Relaxed crystal structures

Mn2Sb (P4/nmm), relaxed in r2SCAN+rVV10:
{"group": "P4/nmm", "origin": 1, "cell": {"a": 4.096, "c": 6.54}, "sites": [["Mn", "2a", 0, 0, 0], ["Mn", "2c", 0, 0.5, 0.2902], ["Sb", "2c", 0, 0.5, 0.7183]]}

Mn3Sb2 (P-4m2), relaxed in r2SCAN+rVV10:
{"group": "P-4m2", "cell": {"a": 4.417, "c": 6.454}, "sites": [["Mn", "1a", 0, 0, 0], ["Mn", "1b", 0.5, 0.5, 0], ["Mn", "1d", 0, 0, 0.5], ["Sb", "2g", 0, 0.5, 0.2508]]}

BaMn5Sb4 (I-4m2), relaxed in r2SCAN+rVV10:
{"group": "I-4m2", "cell": {"a": 4.399, "c": 27.271}, "sites": [["Ba", "2c", 0, 0.5, 0.25], ["Mn", "2a", 0, 0, 0], ["Mn", "4e", 0, 0, 0.1183], ["Mn", "4e", 0, 0, 0.3813], ["Sb", "4f", 0, 0.5, 0.059], ["Sb", "4f", 0, 0.5, 0.8215]]}

Ba3Mn9Sb2As6 (I-4m2), relaxed in r2SCAN+rVV10:
{"group": "I-4m2", "cell": {"a": 4.184, "c": 53.515}, "sites": [["Ba", "2d", 0, 0.5, 0.75], ["Ba", "4f", 0, 0.5, 0.1261], ["Mn", "2a", 0, 0, 0], ["Mn", "4e", 0, 0, 0.0637], ["Mn", "4e", 0, 0, 0.4359], ["Mn", "4e", 0, 0, 0.188], ["Mn", "4e", 0, 0, 0.312], ["Sb", "4f", 0, 0.5, 0.0319], ["As", "4f", 0, 0.5, 0.909], ["As", "4f", 0, 0.5, 0.8392], ["As", "4f", 0, 0.5, 0.2152]]}

Mn3Sb2 (P42/mcm), relaxed in r2SCAN+rVV10:
{"group": "P4_2/mcm", "cell": {"a": 6.242, "c": 6.273}, "sites": [["Mn", "2b", 0, 0, 0.25], ["Mn", "4e", 0, 0.5, 0.25], ["Sb", "4i", 0.2597, 0.2597, 0]]}

Ba3Mn9Sb2As6 (I4mm), relaxed in r2SCAN+rVV10:
{"group": "I4mm", "cell": {"a": 4.134, "c": 53.322}, "sites": [["Ba", "2a", 0, 0, 0.1851], ["Ba", "2a", 0, 0, 0.8107], ["Ba", "2a", 0, 0, 0.4361], ["Mn", "2a", 0, 0, 0.0401], ["Mn", "4b", 0, 0.5, -0.0006], ["Mn", "4b", 0, 0.5, 0.1227], ["Mn", "4b", 0, 0.5, 0.2485], ["Mn", "4b", 0, 0.5, 0.374], ["Sb", "2a", 0, 0, 0.5343], ["Sb", "2a", 0, 0, 0.0905], ["As", "2a", 0, 0, 0.6504], ["As", "2a", 0, 0, 0.7209], ["As", "2a", 0, 0, 0.2762], ["As", "2a", 0, 0, 0.3465], ["As", "2a", 0, 0, 0.9018], ["As", "2a", 0, 0, 0.9719]]}

Ba3Mn9Sb2As6 (Imm2), relaxed in r2SCAN+rVV10:
{"group": "Imm2", "cell": {"a": 4.193, "b": 4.193, "c": 53.224}, "sites": [["Ba", "2b", 0, 0.5, 0.1176], ["Ba", "2b", 0, 0.5, 0.7578], ["Ba", "2b", 0, 0.5, 0.3821], ["Mn", "2a", 0, 0, -0.0001], ["Mn", "2a", 0, 0, 0.0553], ["Mn", "2a", 0, 0, 0.5551], ["Mn", "2a", 0, 0, 0.1877], ["Mn", "2a", 0, 0, 0.6877], ["Mn", "2a", 0, 0, 0.3199], ["Mn", "2a", 0, 0, 0.8199], ["Mn", "2a", 0, 0, 0.4447], ["Mn", "2a", 0, 0, 0.9445], ["Sb", "2b", 0, 0.5, 0.6555], ["Sb", "2b", 0, 0.5, 0.2199], ["As", "2b", 0, 0.5, 0.0281], ["As", "2b", 0, 0.5, 0.5825], ["As", "2b", 0, 0.5, 0.2926], ["As", "2b", 0, 0.5, 0.8472], ["As", "2b", 0, 0.5, 0.9173], ["As", "2b", 0, 0.5, 0.4717]]}
